Relaxed surfaces of Hf2Ag (I4/mmm)

Miller indices refer to the conventional cell with roughly a = 3.2 Å, c = 11.9 Å. A slab's termination, or an adsorbate's site, needn't be the most stable one. Unless it was free, the lattice is the bulk crystal's, which may come from another functional.

A (001) slab (4 Ag and 8 Hf atoms), relaxed in RPBE:
12
Lattice="3.2488 0 0 0 6.4975 0 0 0 27.1707" pbc="T T F"
Ag 0 0 7.554
Hf 1.624 1.622 9.539
Hf 1.624 4.876 9.539
Hf 0 3.249 11.549
Hf 0 0 11.565
Ag 1.624 1.635 13.585
Ag 1.624 4.862 13.585
Hf 0 0 15.606
Hf 0 3.249 15.622
Hf 1.624 1.622 17.631
Hf 1.624 4.876 17.631
Ag 0 0 19.617

A (001) slab with F added as an adsorbate (8 Ag, 1 F and 16 Hf atoms), relaxed in RPBE with the first 18 atoms held:
25
Lattice="6.4975 0 0 0 6.4975 0 0 0 27.1707" pbc="T T F"
Ag 0 0 6.304
Ag 3.249 0 6.304
Hf 1.624 1.622 8.289
Hf 4.873 1.622 8.289
Hf 1.624 4.876 8.289
Hf 4.873 4.876 8.289
Hf 0 0 10.315
Hf 3.249 0 10.315
Hf 0 3.249 10.299
Hf 3.249 3.249 10.299
Ag 1.624 1.635 12.335
Ag 4.873 1.635 12.335
Ag 1.624 4.862 12.335
Ag 4.873 4.862 12.335
Hf 0 0 14.356
Hf 3.249 0 14.356
Hf 0 3.249 14.372
Hf 3.249 3.249 14.372
Hf 1.624 1.614 16.34
Hf 1.624 4.883 16.34
Hf 4.873 1.676 16.47
Hf 4.873 4.822 16.47
F 4.873 3.248 17.975
Ag 0.085 0 18.377
Ag 3.165 0 18.377
